Relaxed structures: Sc3PdGa5

One point defect at a time was put into Sc3PdGa5: Sc vacancy; Ga interstitial. The perfect cell has 27 atoms. Its lattice was held, and the atoms relaxed.

Sc3PdGa5 (P31m), relaxed in r2SCAN:
{"group": "P31m", "cell": {"a": 6.622, "c": 4.113}, "sites": [["Ga", "2b", "1/3", "2/3", 0.5002], ["Ga", "3c", 0, 0.7544, 0.4999], ["Pd", "1a", 0, 0, 0.9999], ["Sc", "3c", 0, 0.423, 0]]}

Sc3PdGa5 (P31m), relaxed in PBEsol:
{"group": "P31m", "cell": {"a": 6.586, "c": 4.076}, "sites": [["Ga", "2b", "1/3", "2/3", 0.4998], ["Ga", "3c", 0, 0.2456, 0.5002], ["Pd", "1a", 0, 0, 0.0001], ["Sc", "3c", 0, 0.5771, 0.9999]]}

Sc3PdGa5 (P31m), relaxed in r2SCAN+D3(BJ)-ATM:
{"group": "P31m", "cell": {"a": 6.595, "c": 4.099}, "sites": [["Ga", "2b", "1/3", "2/3", 0.5002], ["Ga", "3c", 0, 0.7543, 0.4998], ["Pd", "1a", 0, 0, 0.9998], ["Sc", "3c", 0, 0.4238, 0.0001]]}

A neutral Sc vacancy in Sc3PdGa5 (P31m), 27-atom cell, relaxed in r2SCAN:
26
Lattice="-3.3109 -5.7347 4.1132 6.6219 0 4.1132 -3.3109 5.7347 4.1132" pbc="T T T"
Pd -0.003 0 0.005
Ga 0.802 -1.419 2.043
Ga 0.802 1.419 2.043
Ga -1.613 0 2.053
Sc -1.417 -2.448 4.133
Pd -0.005 0 4.107
Sc 2.788 0 4.101
Sc -1.417 2.448 4.133
Ga -0.003 -3.863 6.124
Ga -0.003 3.863 6.124
Ga -3.329 -1.875 6.233
Ga 3.309 -1.911 6.158
Ga 0.805 -1.416 6.157
Ga -1.623 0 6.225
Ga 0.805 1.416 6.157
Ga -3.329 1.875 6.233
Ga 3.309 1.911 6.158
Sc 1.915 -3.299 8.221
Sc -1.391 -2.408 8.215
Pd 0.056 0 8.222
Sc 2.839 0 8.24
Sc -1.391 2.408 8.215
Sc 1.915 3.299 8.221
Ga -1.62 0 10.214
Ga 0.808 -1.395 10.311
Ga 0.808 1.395 10.311

A neutral Sc vacancy in Sc3PdGa5 (P31m), 27-atom cell, relaxed in PBEsol:
26
Lattice="-3.2932 -5.704 4.0756 6.5864 0 4.0756 -3.2932 5.704 4.0756" pbc="T T T"
Pd 0 0 0.007
Ga 0.792 -1.416 2.025
Ga -1.606 0 2.034
Ga 0.792 1.416 2.025
Sc -1.415 -2.42 4.1
Pd -0.001 0 4.069
Sc 2.78 0 4.061
Sc -1.415 2.42 4.1
Ga -0.002 -3.851 6.05
Ga -0.002 3.851 6.05
Ga 3.292 -1.898 6.103
Ga 0.801 -1.413 6.099
Ga 0.801 1.413 6.099
Ga 3.292 1.898 6.103
Ga -3.315 -1.859 6.192
Ga -1.609 0 6.167
Ga -3.315 1.859 6.192
Sc 1.902 -3.281 8.148
Sc -1.375 -2.408 8.134
Pd 0.06 0 8.146
Sc -1.375 2.408 8.134
Sc 1.902 3.281 8.148
Sc 2.823 0 8.167
Ga -1.603 0 10.124
Ga 0.798 -1.391 10.217
Ga 0.798 1.391 10.217

A neutral Sc vacancy in Sc3PdGa5 (P31m), 27-atom cell, relaxed in r2SCAN+D3(BJ)-ATM:
26
Lattice="-3.2973 -5.7111 4.0991 6.5946 0 4.0991 -3.2973 5.7111 4.0991" pbc="T T T"
Pd 0 0 0.006
Ga 0.798 -1.414 2.036
Ga -1.608 0 2.045
Ga 0.798 1.414 2.036
Sc -1.413 -2.438 4.12
Pd -0.005 0 4.094
Sc 2.778 0 4.085
Sc -1.413 2.438 4.12
Ga -0.003 -3.849 6.098
Ga 3.296 -1.903 6.136
Ga 0.803 -1.412 6.136
Ga 0.803 1.412 6.136
Ga 3.296 1.903 6.136
Ga -0.003 3.849 6.098
Ga -3.315 -1.866 6.215
Ga -1.618 0 6.207
Ga -3.315 1.866 6.215
Sc 1.906 -3.284 8.194
Sc -1.387 -2.402 8.186
Pd 0.057 0 8.193
Sc 2.831 0 8.213
Sc -1.387 2.402 8.186
Sc 1.906 3.284 8.194
Ga -1.612 0 10.178
Ga 0.806 -1.389 10.276
Ga 0.806 1.389 10.276

A neutral Ga interstitial in Sc3PdGa5 (P31m), 27-atom cell, relaxed in r2SCAN:
28
Lattice="-3.3109 -5.7347 4.1132 6.6219 0 4.1132 -3.3109 5.7347 4.1132" pbc="T T T"
Ga 0.803 -1.423 2.105
Ga -1.634 -0.016 2.105
Ga -2.323 -4.024 3.394
Sc 2.871 -0.031 4.079
Pd 0.11 0.191 4.1
Sc -1.462 2.471 4.079
Sc -1.184 -2.051 4.36
Ga -2.476 -4.289 6.101
Ga 0.985 -1.438 6.111
Ga -1.738 0.134 6.111
Ga 3.304 1.853 6.144
Ga -0.047 3.787 6.144
Ga 0.049 -3.838 6.157
Ga 3.421 -2.029 6.167
Ga -3.348 -1.877 6.157
Ga 0.79 1.368 6.22
Ga -3.468 1.949 6.167
Pd -0.194 -0.336 8.042
Sc 1.935 3.351 8.007
Sc -1.505 -2.607 8.22
Sc 2.845 -0.048 8.15
Sc -1.464 2.44 8.15
Sc 1.805 -3.277 8.28
Sc -3.741 -0.075 8.28
Pd 3.197 5.538 8.321
Ga 0.797 1.38 9.312
Ga 0.769 -1.397 10.26
Ga -1.594 -0.033 10.26

A neutral Ga interstitial in Sc3PdGa5 (P31m), 27-atom cell, relaxed in PBEsol:
28
Lattice="-3.2932 -5.704 4.0756 6.5864 0 4.0756 -3.2932 5.704 4.0756" pbc="T T T"
Ga 0.804 -1.41 2.096
Ga -1.623 -0.008 2.096
Ga -2.311 -4.003 3.367
Sc 2.86 -0.03 4.046
Sc -1.456 2.462 4.046
Pd 0.113 0.196 4.07
Sc -1.175 -2.035 4.316
Ga -2.465 -4.269 6.045
Ga 0.984 -1.424 6.042
Ga -1.726 0.14 6.042
Ga 0.04 -3.814 6.098
Ga 3.41 -2.019 6.106
Ga -3.323 -1.872 6.098
Ga 3.285 1.847 6.091
Ga -3.453 1.944 6.106
Ga -0.043 3.768 6.091
Ga 0.785 1.36 6.188
Sc 1.926 3.337 7.936
Pd -0.208 -0.36 7.965
Sc 2.828 -0.056 8.078
Sc -1.463 2.421 8.078
Sc 1.791 -3.261 8.198
Sc -1.505 -2.607 8.153
Sc -3.72 -0.079 8.198
Pd 3.178 5.505 8.244
Ga 0.791 1.369 9.198
Ga 0.774 -1.381 10.168
Ga -1.584 -0.02 10.168

A neutral Ga interstitial in Sc3PdGa5 (P31m), 27-atom cell, relaxed in r2SCAN+D3(BJ)-ATM:
28
Lattice="-3.2973 -5.7111 4.0991 6.5946 0 4.0991 -3.2973 5.7111 4.0991" pbc="T T T"
Ga 0.801 -1.417 2.1
Ga -1.627 -0.015 2.1
Ga -2.314 -4.008 3.377
Sc 2.863 -0.031 4.067
Pd 0.11 0.191 4.089
Sc -1.458 2.464 4.067
Sc -1.181 -2.045 4.345
Ga -2.467 -4.272 6.079
Ga 0.047 -3.822 6.136
Ga 3.408 -2.021 6.143
Ga -3.333 -1.87 6.136
Ga 0.982 -1.431 6.088
Ga -1.731 0.135 6.088
Ga 3.291 1.845 6.123
Ga -3.454 1.941 6.143
Ga -0.047 3.773 6.123
Ga 0.787 1.363 6.204
Pd -0.197 -0.341 8.015
Sc 1.927 3.338 7.977
Sc 2.834 -0.05 8.123
Sc -1.46 2.43 8.123
Sc -1.502 -2.601 8.193
Sc 1.797 -3.261 8.25
Sc -3.723 -0.074 8.25
Pd 3.184 5.515 8.293
Ga 0.794 1.376 9.273
Ga 0.768 -1.39 10.226
Ga -1.588 -0.03 10.226
